Relaxed point defects in Sc2Si2Te3Se2S (P1)

Each is one defect in a periodic cell, named by the atoms that it adds and removes. Nearby atoms may have rearranged, and its site needn't be the most stable one. Unless it was free, the lattice is the bulk crystal's, which may come from another functional.

Si in place of one Se atom (S5Sc10Se9Si11Te15, charge +4), loosely relaxed in r2SCAN+rVV10:
50
Lattice="-6.8112 4.091 -7.0277 0.0098 -11.6066 0.0006 -9.9239 1.7134 7.0283" pbc="T T T"
Si -6.983 -7.581 -5.883
Se -8.024 -5.611 -5.289
Se -7.987 2.041 -5.26
Te -7.811 -1.809 -5.146
Te -2.377 -7.924 -1.954
Te -2.292 -3.9 -1.9
Te -8.975 -3.776 -1.868
Te -12.386 -1.969 -1.928
Te -5.577 -2.045 -1.912
Te -8.941 -7.843 -1.792
Te -12.375 1.853 -1.776
Te -5.647 1.91 -1.847
S -12.334 -5.87 -1.545
S -2.428 -0.102 -1.471
S -5.722 -5.903 -1.421
S -9.028 -0.031 -1.369
Si -3.578 -5.891 -1.082
Si -10.2 -5.802 -1.079
Si -6.897 -0.101 -1.022
Sc -13.443 -4.078 -0.19
Sc -0.24 -7.96 -0.066
Si -14.191 -1.175 -0.128
Sc -6.607 -3.927 -0.016
Sc -0.05 -3.83 0.037
Sc -13.478 3.972 0.041
Sc -3.391 -9.828 0.093
Sc -6.596 -7.826 0.11
Sc -3.34 -2.005 0.095
Sc -9.956 -1.91 0.144
Sc -9.86 1.888 0.234
Si -13.08 0.77 0.506
Si -3.441 -5.933 1.181
Si -10.354 -5.737 1.196
Si -6.758 -0.06 1.262
Se -11.416 -3.743 1.643
Se -14.551 2.085 1.625
Se -11.277 -7.773 1.727
Se -4.514 -7.866 1.813
Se -4.514 -3.963 1.772
Se -7.825 -2.073 1.819
Te -14.548 -5.65 1.934
Se -7.777 1.926 1.862
Te -7.914 -5.731 2.05
Te -11.224 0.025 1.989
Te -4.424 -0.121 2.099
Si -7.152 -4.175 4.142
Te -8.94 -8.018 5.024
Te -8.865 -0.325 5.06
S -8.881 -4.241 5.522
Si -10.237 1.61 5.908

Si in place of one Se atom (S5Sc10Se9Si11Te15, charge +6), loosely relaxed in r2SCAN+rVV10:
50
Lattice="-6.8112 4.091 -7.0277 0.0098 -11.6066 0.0006 -9.9239 1.7134 7.0283" pbc="T T T"
Sc -6.641 0.266 -6.833
Si -6.932 -7.54 -5.87
Se -7.975 -5.561 -5.3
Te -7.88 -1.764 -5.214
Se -7.884 2.041 -5.18
Te -3.014 -3.546 -2.123
Te -5.723 -2.396 -2.103
Te -2.369 -7.746 -1.995
Te -9.003 -3.778 -1.881
Te -12.363 -1.934 -1.929
Te -5.56 1.869 -1.895
Te -8.923 -7.887 -1.828
Te -12.318 1.887 -1.778
S -12.312 -5.857 -1.568
S -5.911 -5.976 -1.418
S -8.884 -0.138 -1.411
S -2.472 -0.127 -1.372
Si -3.777 -5.822 -1.151
Si -10.178 -5.847 -1.083
Si -6.768 -0.114 -1.011
Sc -13.419 -4.051 -0.206
Sc -0.214 -7.912 -0.11
Si -14.163 -1.146 -0.148
Sc -13.416 4.014 0.028
Sc -3.337 -9.743 0.089
Sc -6.613 -7.936 0.12
Sc -6.688 -4.047 0.107
Sc -9.948 -1.945 0.154
Sc -9.835 1.833 0.163
Sc -3.244 -1.928 0.382
Si -13.015 0.777 0.487
Si -3.502 -5.856 1.117
Si -10.336 -5.758 1.197
Si -6.707 -0.137 1.286
Se -11.246 -7.811 1.7
Se -11.384 -3.761 1.659
Se -14.43 2.109 1.695
Se -4.504 -7.819 1.775
Se -4.564 -3.919 1.818
Se -7.768 1.837 1.837
Te -14.501 -5.625 1.927
Se -7.81 -2.121 1.857
Te -11.161 0.03 1.972
Te -7.939 -5.842 2.151
Te -4.394 -0.012 2.164
Si -7.132 -4.116 4.095
Te -8.971 -8.056 5.021
Te -8.974 -0.418 5.07
S -8.859 -4.182 5.522
Si -10.253 1.578 5.929

Si in place of one Se atom (S5Sc10Se9Si11Te15, charge -2), relaxed in r2SCAN+rVV10:
50
Lattice="-6.8112 4.091 -7.0277 0.0098 -11.6066 0.0006 -9.9239 1.7134 7.0283" pbc="T T T"
Sc -6.865 -3.685 -6.968
Si -7.066 -7.388 -5.763
Se -7.969 2.055 -5.404
Si -8.079 -5.428 -5.321
Te -7.963 -1.651 -5.124
Te -8.947 -7.817 -1.984
Te -2.259 -7.798 -1.991
Te -8.955 -3.844 -2.005
Te -12.305 -2.022 -1.967
Te -5.588 -2.003 -1.962
Te -12.302 1.96 -1.957
Te -5.633 1.977 -1.988
Te -2.267 -3.801 -1.947
S -12.381 -5.832 -1.556
S -5.684 -5.829 -1.554
S -9.025 -0.035 -1.548
S -2.351 -0.035 -1.528
Si -10.259 -5.832 -1.206
Si -3.55 -5.823 -1.198
Si -13.617 -0.027 -1.179
Si -6.898 -0.013 -1.178
Sc -6.688 -3.912 -0.068
Sc -10.028 1.892 -0.051
Sc -3.274 -9.702 -0.002
Sc -6.667 -7.756 -0.031
Sc -13.408 -3.927 -0.019
Sc -10.031 -1.947 -0.048
Sc -3.302 -1.906 0.027
Sc -13.402 3.868 -0.02
Si -10.175 -5.827 1.058
Si -3.498 -5.809 1.072
Si -13.509 -0.054 1.084
Si -6.816 -0.036 1.088
Se -11.193 -7.816 1.625
Se -4.579 -7.759 1.637
Se -11.217 -3.854 1.623
Se -4.562 -3.842 1.629
Se -7.881 -2.02 1.608
Se -7.883 1.936 1.63
Se -14.567 -2.01 1.662
Se -14.546 1.921 1.653
Te -14.494 -5.849 1.852
Te -7.825 -5.818 1.869
Te -11.137 -0.015 1.882
Te -4.47 0.039 1.92
Te -8.848 -7.911 5.095
Te -8.846 -0.257 5.127
S -8.913 -4.115 5.484
Si -10.171 1.762 6.022
Sc -9.893 -2.194 6.993

Si in place of one Se atom (S5Sc10Se9Si11Te15, charge +3, atomic moments summing to 0.6 μB), relaxed in r2SCAN+rVV10:
50
Lattice="-6.8112 4.091 -7.0277 0.0098 -11.6066 0.0006 -9.9239 1.7134 7.0283" pbc="T T T"
Sc -6.844 0.225 -6.989
Si -6.974 -7.568 -5.9
Se -8.018 -5.597 -5.313
Se -7.972 2.048 -5.276
Te -7.821 -1.808 -5.127
Te -2.375 -7.911 -1.95
Te -2.291 -3.897 -1.885
Te -8.983 -3.799 -1.868
Te -5.584 -2.054 -1.891
Te -12.363 -1.956 -1.907
Te -8.914 -7.836 -1.795
Te -5.65 1.912 -1.845
S -12.361 -5.881 -1.573
Te -12.327 1.906 -1.64
S -2.424 -0.103 -1.465
S -5.711 -5.895 -1.425
S -9.027 -0.042 -1.369
Si -3.582 -5.884 -1.073
Si -10.235 -5.826 -1.104
Si -6.899 -0.099 -1.019
Sc -13.43 -4.052 -0.213
Sc -0.21 -7.93 -0.086
Si -14.188 -1.182 -0.141
Sc -6.64 -3.945 0
Sc -3.389 -9.82 0.087
Sc -6.62 -7.814 0.119
Sc -3.336 -2.005 0.098
Sc -9.995 -1.928 0.129
Sc -13.482 3.984 0.082
Sc -9.893 1.886 0.215
Si -13.094 0.739 0.553
Si -3.444 -5.927 1.191
Si -10.344 -5.776 1.165
Si -6.77 -0.067 1.26
Se -11.401 -3.785 1.649
Se -11.279 -7.79 1.733
Se -14.562 2.08 1.656
Se -4.511 -7.864 1.809
Se -4.527 -3.961 1.782
Se -7.849 -2.078 1.802
Se -7.786 1.918 1.85
Te -14.554 -5.609 1.937
Te -7.931 -5.8 1.982
Te -11.21 0.009 2.011
Te -4.43 -0.125 2.092
Si -7.099 -4.077 4.058
Te -8.948 -8.008 5.006
Te -8.86 -0.335 5.083
S -8.852 -4.228 5.526
Si -10.224 1.617 5.893

Si in place of one Se atom (S5Sc10Se9Si11Te15, charge +1, atomic moments summing to 0.4 μB), relaxed in r2SCAN+rVV10:
50
Lattice="-6.8112 4.091 -7.0277 0.0098 -11.6066 0.0006 -9.9239 1.7134 7.0283" pbc="T T T"
Sc -6.897 -3.638 -6.872
Si -6.94 -7.51 -5.932
Se -7.991 2.107 -5.381
Se -8.065 -5.599 -5.323
Te -8.006 -1.636 -5.09
Si -5.101 -3.199 -4.565
Te -5.56 -2.061 -2.121
Te -8.942 -7.867 -2.018
Te -2.239 -3.856 -1.998
Te -9 -3.821 -2.005
Te -5.595 1.983 -2.031
Te -2.225 -7.82 -1.934
Te -12.358 -1.948 -1.863
Te -12.399 1.872 -1.828
S -12.329 -5.943 -1.678
S -5.68 -5.861 -1.6
S -9.078 -0.033 -1.624
S -2.32 -0.016 -1.56
Si -6.956 0.002 -1.349
Si -10.205 -5.869 -1.228
Si -3.558 -5.833 -1.195
Si -13.679 -0.065 -0.829
Sc -13.223 -4.124 -0.236
Sc -6.684 -7.774 -0.06
Sc -6.716 -3.984 -0.107
Sc -3.262 -1.958 -0.058
Sc -3.341 -9.727 -0.04
Sc -10.054 -1.922 -0.023
Sc -16.699 1.937 -0.012
Sc -10.036 1.883 -0.039
Sc -13.374 3.879 0.013
Si -6.81 -0.1 0.935
Si -10.169 -5.846 1.041
Si -3.552 -5.811 1.072
Se -7.862 -2.04 1.55
Si -13.593 0.106 1.484
Se -11.191 -7.808 1.646
Se -4.558 -7.809 1.633
Se -11.233 -3.867 1.595
Se -4.584 -3.812 1.573
Se -7.83 1.872 1.554
Se -14.59 2.18 1.698
Te -4.491 -0.074 1.825
Te -7.812 -5.834 1.861
Te -14.49 -5.636 1.872
Te -11.113 0.027 1.947
Te -8.808 -0.27 5.059
Te -8.828 -7.836 5.171
S -8.948 -4.15 5.657
Si -10.12 1.713 5.86

Si in place of one Se atom (S5Sc10Se9Si11Te15, charge +5, atomic moments summing to 0.6 μB), relaxed in r2SCAN+rVV10:
50
Lattice="-6.8112 4.091 -7.0277 0.0098 -11.6066 0.0006 -9.9239 1.7134 7.0283" pbc="T T T"
Sc -6.627 0.224 -6.832
Si -6.929 -7.534 -5.881
Se -7.977 -5.559 -5.309
Te -7.883 -1.767 -5.184
Se -7.877 2.038 -5.202
Te -2.998 -3.534 -2.115
Te -5.713 -2.377 -2.095
Te -2.357 -7.734 -1.992
Te -9.012 -3.796 -1.885
Te -12.339 -1.945 -1.9
Te -5.565 1.882 -1.891
Te -8.893 -7.872 -1.834
Te -12.296 1.899 -1.663
S -12.344 -5.879 -1.582
S -5.876 -5.959 -1.425
S -8.89 -0.14 -1.421
S -2.47 -0.117 -1.363
Si -10.21 -5.87 -1.108
Si -3.756 -5.811 -1.138
Si -6.777 -0.095 -1.016
Sc -13.416 -4.039 -0.22
Sc -0.184 -7.901 -0.111
Si -14.17 -1.172 -0.138
Sc -3.343 -9.728 0.086
Sc -6.642 -7.9 0.13
Sc -6.714 -4.045 0.102
Sc -9.98 -1.954 0.137
Sc -9.855 1.846 0.145
Sc -13.429 4.005 0.061
Sc -3.248 -1.923 0.385
Si -13.037 0.73 0.536
Si -3.498 -5.843 1.132
Si -10.328 -5.794 1.166
Si -6.719 -0.13 1.276
Se -11.251 -7.83 1.696
Se -11.373 -3.801 1.661
Se -14.444 2.091 1.728
Se -4.503 -7.805 1.775
Se -4.576 -3.91 1.821
Se -7.832 -2.105 1.821
Se -7.775 1.842 1.826
Te -14.508 -5.602 1.935
Te -11.143 0.018 1.984
Te -7.943 -5.887 2.057
Te -4.4 -0.012 2.163
Si -7.076 -4.064 4.055
Te -8.98 -8.049 5.003
Te -8.977 -0.424 5.086
S -8.839 -4.188 5.539
Si -10.245 1.586 5.919

Si in place of one Se atom (S5Sc10Se9Si11Te15, charge -1, atomic moments summing to 0.4 μB), relaxed in r2SCAN+rVV10:
50
Lattice="-6.8112 4.091 -7.0277 0.0098 -11.6066 0.0006 -9.9239 1.7134 7.0283" pbc="T T T"
Si -7.014 -7.466 -5.703
Si -8.056 -5.465 -5.416
Se -7.975 2.026 -5.36
Te -7.961 -1.684 -5.118
Te -8.957 -7.813 -1.989
Te -2.247 -7.793 -1.998
Te -8.958 -3.848 -2.012
Te -12.31 -2.02 -1.969
Te -5.576 -2.002 -1.966
Te -12.321 1.979 -1.961
Te -5.655 1.979 -1.991
Te -2.262 -3.809 -1.943
S -5.68 -5.828 -1.557
S -9.038 -0.043 -1.558
S -12.394 -5.831 -1.544
S -2.339 -0.028 -1.507
Si -10.268 -5.829 -1.207
Si -3.55 -5.822 -1.191
Si -13.609 -0.019 -1.18
Si -6.91 -0.024 -1.191
Sc -6.672 -3.906 -0.065
Sc -10.026 1.884 -0.059
Sc -3.341 -9.694 -0.043
Sc -6.688 -7.745 -0.035
Sc -0.004 -7.72 0.002
Sc -13.397 -3.917 -0.017
Sc -10.031 -1.95 -0.048
Sc -3.305 -1.912 0.033
Sc -13.393 3.87 -0.002
Si -10.175 -5.828 1.056
Si -3.498 -5.817 1.076
Si -13.504 -0.042 1.083
Si -6.829 -0.033 1.075
Se -11.192 -7.819 1.623
Se -4.579 -7.769 1.636
Se -11.215 -3.855 1.625
Se -4.554 -3.847 1.638
Se -7.884 -2.02 1.612
Se -7.886 1.943 1.625
Se -14.565 -2 1.652
Se -14.547 1.926 1.66
Te -14.474 -5.842 1.9
Te -7.823 -5.81 1.87
Te -11.135 -0.02 1.877
Te -4.483 0.035 1.906
Te -8.854 -7.923 5.1
Te -8.864 -0.228 5.144
S -8.911 -4.08 5.476
Si -10.169 1.763 6.058
Sc -9.894 -2.186 7.011

Si in place of one S atom (S4Sc10Se10Si11Te15, charge +2), loosely relaxed in r2SCAN+rVV10:
50
Lattice="-6.8112 4.091 -7.0277 0.0098 -11.6066 0.0006 -9.9239 1.7134 7.0283" pbc="T T T"
Si -7.097 -7.522 -5.887
Se -8.119 -5.539 -5.361
Te -8.183 -1.721 -5.33
Se -8.049 2.071 -5.342
Si -5.343 -5.351 -3.334
Te -2.14 -7.883 -2.067
Te -2.035 -3.669 -1.996
Te -5.659 -2.028 -1.969
Te -8.911 -7.813 -1.909
Te -8.966 -3.835 -1.889
Te -12.298 -2.047 -1.897
Te -12.334 1.917 -1.855
Te -5.71 1.95 -1.938
Si -3.44 -5.733 -1.801
S -2.317 -0.011 -1.582
S -9.109 -0.064 -1.483
S -12.373 -5.894 -1.42
Si -10.238 -5.844 -1.08
Si -6.995 -0.053 -1.131
Si -13.616 -0.099 -1.028
Sc -3.368 -9.707 -0.122
Sc -3.33 -1.912 -0.062
Sc -0.053 -7.753 -0.016
Sc -13.336 -3.963 0.019
Sc -16.688 1.903 0.036
Sc -10.067 1.858 0.019
Sc -6.855 -3.672 0.148
Sc -10.107 -1.943 0.072
Sc -13.323 3.791 0.102
Sc -6.858 -8.012 0.187
Si -3.633 -5.775 0.544
Si -6.84 -0.064 1.141
Si -10.158 -5.852 1.178
Si -13.488 0.013 1.26
Se -4.544 -7.723 1.397
Se -4.562 -3.873 1.454
Se -11.186 -7.842 1.742
Se -11.235 -3.891 1.745
Se -14.574 -2.072 1.752
Se -7.959 -1.973 1.817
Se -7.957 1.85 1.804
Se -14.589 1.94 1.803
Te -7.761 -5.824 1.902
Te -4.48 0.001 1.901
Te -11.133 0.006 2.016
Te -14.662 -5.734 2.103
Te -8.78 -7.928 5.139
Te -8.738 -0.257 5.206
S -8.898 -4.141 5.572
Si -10.129 1.711 5.905

Si in place of one S atom (S4Sc10Se10Si11Te15, charge +4), relaxed in r2SCAN+rVV10:
50
Lattice="-6.8112 4.091 -7.0277 0.0098 -11.6066 0.0006 -9.9239 1.7134 7.0283" pbc="T T T"
Si -6.845 -7.671 -5.891
Se -8 2.02 -5.366
Se -7.893 -5.657 -5.226
Te -8.039 -1.721 -5.209
Si -7.221 -5.696 -2.826
Te -8.917 -7.737 -2.081
Te -9.026 -3.83 -2.088
Te -2.152 -3.748 -2.085
Te -2.112 -7.964 -2.009
Te -12.283 -2.031 -1.952
Te -5.643 -2.022 -2.016
Te -12.29 2 -1.938
Te -5.641 2.001 -1.938
S -12.445 -5.839 -1.553
S -9.078 -0.019 -1.535
S -2.313 0.012 -1.498
Si -10.358 -5.82 -1.205
Si -6.955 -0.027 -1.181
Si -2.78 -5.838 -1.055
Si -13.545 -0.02 -1.141
Sc -3.379 -9.739 -0.009
Sc -13.355 -3.92 0.028
Sc -16.599 -1.883 -0.021
Sc -3.307 -1.914 -0.048
Sc -16.648 1.916 -0.041
Sc -10.089 1.851 0.011
Sc -6.791 -3.646 0.092
Sc -10.118 -1.854 0.058
Sc -13.369 3.858 0.056
Sc -6.793 -7.981 0.166
Si -3.634 -5.818 1.045
Si -10.137 -5.816 1.053
Si -13.533 -0.007 1.127
Si -6.845 -0.038 1.088
Se -11.139 -7.799 1.644
Se -4.558 -7.822 1.613
Se -4.57 -3.82 1.577
Se -11.17 -3.856 1.661
Se -14.544 -2 1.702
Se -7.952 -1.965 1.737
Se -7.948 1.89 1.741
Se -14.573 1.951 1.708
Te -7.75 -5.792 1.788
Te -4.494 -0.034 1.899
Te -14.448 -5.829 2.012
Te -11.166 0.035 1.974
Te -8.774 -7.913 5.112
Te -8.781 -0.259 5.102
S -8.86 -4.11 5.484
Si -10.098 1.72 5.897

Si in place of one S atom (S4Sc10Se10Si11Te15, charge +6), relaxed in r2SCAN+rVV10:
50
Lattice="-6.8112 4.091 -7.0277 0.0098 -11.6066 0.0006 -9.9239 1.7134 7.0283" pbc="T T T"
Sc -6.581 0.145 -6.73
Si -6.859 -7.719 -5.893
Se -7.896 -5.686 -5.266
Te -8.09 -1.808 -5.288
Se -8.02 2.003 -5.289
Si -7.216 -5.707 -2.863
Te -8.94 -7.746 -2.128
Te -9.051 -3.861 -2.133
Te -2.065 -7.881 -2.018
Te -2.001 -3.546 -2.035
Te -5.616 -2.057 -2.021
Te -12.324 -2.031 -1.98
Te -5.645 2.017 -1.961
Te -12.425 2.071 -1.951
S -9.058 -0.048 -1.619
S -12.479 -5.908 -1.507
S -2.399 0.062 -1.502
Si -10.369 -5.853 -1.216
Si -6.933 -0.029 -1.219
Si -13.561 -0.016 -1.141
Si -2.289 -5.772 -0.806
Sc -16.544 -2.019 -0.093
Sc -10.064 1.827 -0.101
Sc -3.401 -9.643 -0.034
Sc -13.328 -3.938 0.032
Sc -10.105 -1.879 -0.013
Sc -6.843 -7.945 0.106
Sc -6.816 -3.643 0.094
Sc -3.346 -1.802 0.06
Sc -13.212 3.845 0.221
Si -3.772 -5.69 0.94
Si -10.115 -5.791 1.044
Si -13.521 -0.055 1.126
Si -6.856 -0.015 1.053
Se -4.595 -7.712 1.536
Se -4.599 -3.731 1.647
Se -11.047 -7.819 1.678
Se -11.16 -3.845 1.657
Se -14.54 -2.034 1.71
Se -7.956 -1.943 1.706
Se -7.983 1.903 1.678
Te -7.744 -5.78 1.799
Te -11.141 0.033 1.866
Te -4.521 0.1 1.926
Se -14.443 1.937 1.865
Te -14.461 -5.846 2.007
Te -9.284 -0.566 4.976
Te -8.718 -8.098 5.055
S -8.901 -4.087 5.573
Si -10.205 1.687 5.891

Si in place of one S atom (S4Sc10Se10Si11Te15, charge -2), loosely relaxed in r2SCAN+rVV10:
50
Lattice="-6.8112 4.091 -7.0277 0.0098 -11.6066 0.0006 -9.9239 1.7134 7.0283" pbc="T T T"
Sc -6.81 -3.619 -7.016
Si -6.961 -7.524 -5.931
Se -8.013 -5.56 -5.372
Se -8.008 2.101 -5.384
Te -8.014 -1.701 -5.227
Te -9.023 -7.836 -1.959
Te -2.163 -7.823 -1.974
Te -9.041 -3.788 -1.968
Te -5.626 -2.053 -2
Te -5.658 2.002 -1.962
Te -2.175 -3.813 -1.948
Te -12.3 -1.999 -1.948
Te -12.313 1.975 -1.939
Si -5.877 -5.856 -1.66
S -12.39 -5.833 -1.498
S -9.032 -0.034 -1.534
S -2.335 -0.024 -1.546
Si -3.647 -5.828 -1.44
Si -10.262 -5.816 -1.16
Si -13.609 -0.017 -1.152
Si -6.888 -0.041 -1.204
Sc -3.342 -9.678 -0.076
Sc -6.717 -3.926 -0.054
Sc -3.355 -1.965 -0.05
Sc -6.719 -7.729 -0.007
Sc -13.371 -3.902 -0.011
Sc -10.023 -1.933 -0.002
Sc -10.015 1.893 -0.031
Sc -13.381 3.86 0.028
Si -3.618 -5.825 0.836
Si -10.171 -5.821 1.109
Si -13.528 -0.023 1.114
Si -6.854 -0.036 1.067
Se -4.517 -7.813 1.596
Se -4.536 -3.847 1.592
Se -11.216 -7.809 1.656
Se -11.226 -3.845 1.661
Se -14.561 -2.008 1.664
Se -7.887 -1.995 1.664
Se -7.895 1.911 1.676
Se -14.566 1.952 1.685
Te -14.524 -5.788 1.913
Te -7.839 -5.804 1.936
Te -11.171 0.005 1.899
Te -4.481 -0.004 1.854
Te -8.807 -7.921 5.096
Te -8.802 -0.27 5.092
S -8.912 -4.108 5.501
Si -10.136 1.704 5.86
Sc -9.906 -2.198 7.02

Si in place of one S atom (S4Sc10Se10Si11Te15, charge +3, atomic moments summing to 0.5 μB), relaxed in r2SCAN+rVV10:
50
Lattice="-6.8112 4.091 -7.0277 0.0098 -11.6066 0.0006 -9.9239 1.7134 7.0283" pbc="T T T"
Sc -6.759 0.204 -6.949
Si -7.117 -7.511 -5.87
Se -8.1 -5.516 -5.312
Te -8.179 -1.71 -5.286
Se -8.059 2.076 -5.321
Si -5.093 -5.316 -3.426
Te -2.179 -7.885 -2.103
Te -2.006 -3.649 -2.033
Te -5.649 -2.053 -1.966
Te -8.902 -7.82 -1.929
Te -8.967 -3.844 -1.91
Te -12.316 -2.059 -1.911
Te -12.352 1.893 -1.881
Te -5.703 1.941 -1.924
Si -3.349 -5.706 -1.684
S -2.341 0.01 -1.56
S -12.384 -5.922 -1.452
S -9.108 -0.079 -1.51
Si -10.239 -5.856 -1.111
Si -6.997 -0.068 -1.139
Si -13.628 -0.114 -1.031
Sc -3.387 -9.709 -0.081
Sc -0.087 -7.741 -0.006
Sc -13.325 -3.998 -0.023
Sc -3.344 -1.903 -0.047
Sc -10.067 1.848 -0.012
Sc -6.87 -3.683 0.148
Sc -10.112 -1.948 0.052
Sc -13.301 3.767 0.076
Sc -6.87 -8.01 0.19
Si -3.648 -5.765 0.643
Si -10.164 -5.858 1.148
Si -6.857 -0.076 1.136
Si -13.463 0.056 1.257
Se -4.56 -7.725 1.428
Se -4.578 -3.851 1.484
Se -11.183 -7.852 1.717
Se -11.25 -3.9 1.716
Se -14.557 -2.069 1.716
Se -7.976 -1.984 1.812
Se -7.968 1.842 1.792
Se -14.583 1.96 1.82
Te -7.776 -5.825 1.898
Te -4.496 0.002 1.912
Te -11.12 0.009 2.007
Te -14.666 -5.762 2.074
Te -8.822 -7.91 5.141
Te -8.768 -0.242 5.22
S -8.921 -4.137 5.606
Si -10.153 1.728 5.921

Si in place of one S atom (S4Sc10Se10Si11Te15, charge -1, atomic moments summing to 0.4 μB), loosely relaxed in r2SCAN+rVV10:
50
Lattice="-6.8112 4.091 -7.0277 0.0098 -11.6066 0.0006 -9.9239 1.7134 7.0283" pbc="T T T"
Si -6.967 -7.532 -5.937
Se -8.013 -5.562 -5.384
Se -8.013 2.092 -5.391
Te -8.029 -1.713 -5.221
Te -9 -7.825 -1.96
Te -2.153 -7.84 -2.007
Te -9.024 -3.804 -1.965
Te -2.175 -3.798 -1.985
Te -12.299 -2.006 -1.953
Te -5.641 -2.05 -1.987
Te -5.661 2.008 -1.954
Te -12.319 1.98 -1.947
Si -5.84 -5.843 -1.598
S -2.339 -0.024 -1.558
S -12.39 -5.83 -1.5
Si -3.583 -5.828 -1.47
S -9.043 -0.032 -1.531
Si -10.262 -5.819 -1.153
Si -13.604 -0.019 -1.158
Si -6.899 -0.032 -1.202
Sc -3.339 -9.684 -0.082
Sc -3.351 -1.958 -0.058
Sc -6.735 -7.762 0.043
Sc -13.368 -3.901 -0.008
Sc -6.73 -3.879 0.002
Sc -10.041 -1.925 -0.002
Sc -10.03 1.883 -0.037
Sc -13.382 3.867 0.026
Si -3.581 -5.821 0.827
Si -10.172 -5.824 1.112
Si -13.537 -0.018 1.107
Si -6.852 -0.031 1.067
Se -4.503 -7.796 1.591
Se -4.52 -3.859 1.594
Se -11.213 -7.814 1.652
Se -11.227 -3.852 1.668
Se -14.572 -2.001 1.663
Se -7.909 -1.98 1.671
Se -7.913 1.91 1.676
Se -14.585 1.952 1.678
Te -14.531 -5.798 1.914
Te -11.183 0.007 1.903
Te -4.48 -0.004 1.855
Te -7.843 -5.799 1.963
Te -8.808 -7.926 5.091
Te -8.803 -0.277 5.087
S -8.909 -4.11 5.497
Si -10.14 1.697 5.855
Sc -9.916 -6.009 7.023
Sc -9.91 -2.196 7.005

Te in place of one Sc atom (S5Sc9Se10Si10Te16, charge -1), loosely relaxed in r2SCAN+rVV10:
50
Lattice="-6.8112 4.091 -7.0277 0.0098 -11.6066 0.0006 -9.9239 1.7134 7.0283" pbc="T T T"
Si -7.037 -7.625 -5.787
Se -7.955 1.889 -5.461
Te -7.977 -1.726 -5.121
Se -8.167 -5.992 -4.824
Te -2.569 -7.754 -2.312
Te -2.309 -3.798 -2.001
Te -12.276 -1.992 -1.966
Te -8.993 -3.815 -1.916
Te -5.622 -2.004 -1.946
Te -12.162 2.044 -1.913
Te -5.594 1.959 -1.863
Te -8.92 -7.847 -1.837
S -12.381 -5.805 -1.5
S -5.763 -5.798 -1.511
S -9.037 -0.015 -1.488
S -2.342 0.016 -1.499
Si -13.578 0.072 -1.287
Si -3.644 -5.743 -1.206
Si -10.255 -5.833 -1.139
Si -6.917 -0.022 -1.115
Te -0.569 -7.887 -0.331
Sc -6.721 -3.881 -0.005
Sc -13.403 -3.841 0.001
Sc -10.05 -1.91 0.023
Sc -3.333 -1.913 0.01
Sc -13.382 3.858 -0.006
Sc -3.102 -9.615 0.051
Sc -6.665 -7.756 0.054
Sc -10.004 1.883 0.072
Si -13.59 -0.068 0.986
Si -10.188 -5.823 1.123
Si -3.484 -5.797 1.069
Si -6.813 -0.048 1.144
Se -4.559 -3.837 1.629
Se -14.62 -2.004 1.583
Se -14.6 1.916 1.592
Se -11.227 -7.804 1.691
Se -4.478 -7.778 1.659
Se -11.241 -3.845 1.666
Se -7.893 -2.007 1.698
Se -7.846 1.939 1.727
Te -14.526 -5.831 1.867
Te -7.826 -5.81 1.92
Te -11.24 -0.015 1.898
Te -4.445 0.041 1.902
Te -8.903 -7.962 5.023
S -8.727 -3.776 5.065
Te -8.859 -0.246 5.1
Si -10.16 1.699 5.979
Sc -9.862 -2.341 6.852

Te in place of one Sc atom (S5Sc9Se10Si10Te16, charge -3), loosely relaxed in r2SCAN+rVV10:
50
Lattice="-6.8112 4.091 -7.0277 0.0098 -11.6066 0.0006 -9.9239 1.7134 7.0283" pbc="T T T"
Si -7.048 -7.546 -5.866
Se -7.932 1.972 -5.448
Se -8.134 -5.896 -4.872
Te -7.99 -1.465 -4.794
Te -2.598 -7.785 -2.512
Te -2.249 -3.832 -1.973
Te -12.233 -1.976 -1.983
Te -5.574 -2.011 -1.95
Te -8.894 -7.849 -1.855
Te -8.967 -3.832 -1.915
Te -5.608 1.947 -1.912
Te -12.17 2.011 -1.92
S -12.343 -5.829 -1.523
S -5.733 -5.819 -1.476
S -9.035 -0.031 -1.452
S -2.311 0.02 -1.521
Si -13.581 0.038 -1.253
Si -3.577 -5.834 -1.244
Si -10.233 -5.852 -1.147
Si -6.905 -0.038 -1.14
Te -1.051 -7.81 -0.268
Sc -13.459 -3.83 -0.078
Sc -3.161 -9.581 -0.008
Sc -6.632 -7.764 0.047
Sc -6.654 -3.907 -0.015
Sc -10.036 -1.939 0.029
Sc -3.286 -1.929 -0.009
Sc -9.989 1.882 0.05
Sc -13.388 3.852 -0.034
Si -3.315 -5.9 1.045
Si -13.553 -0.102 1.021
Si -10.159 -5.82 1.11
Si -6.78 -0.064 1.117
Se -4.498 -3.886 1.522
Se -11.236 -3.861 1.628
Se -14.536 -2.021 1.621
Se -14.556 1.903 1.599
Se -11.2 -7.807 1.658
Se -4.502 -7.785 1.665
Se -7.865 -2.018 1.678
Se -7.821 1.921 1.69
Te -14.537 -5.821 1.801
Te -7.799 -5.811 1.912
Te -11.188 -0.005 1.894
Te -4.422 0.008 1.882
Te -8.698 -8.015 4.933
S -8.748 -3.864 5.148
Te -8.889 -0.298 5.181
Si -10.105 1.795 5.908
Sc -9.901 -2.445 6.957
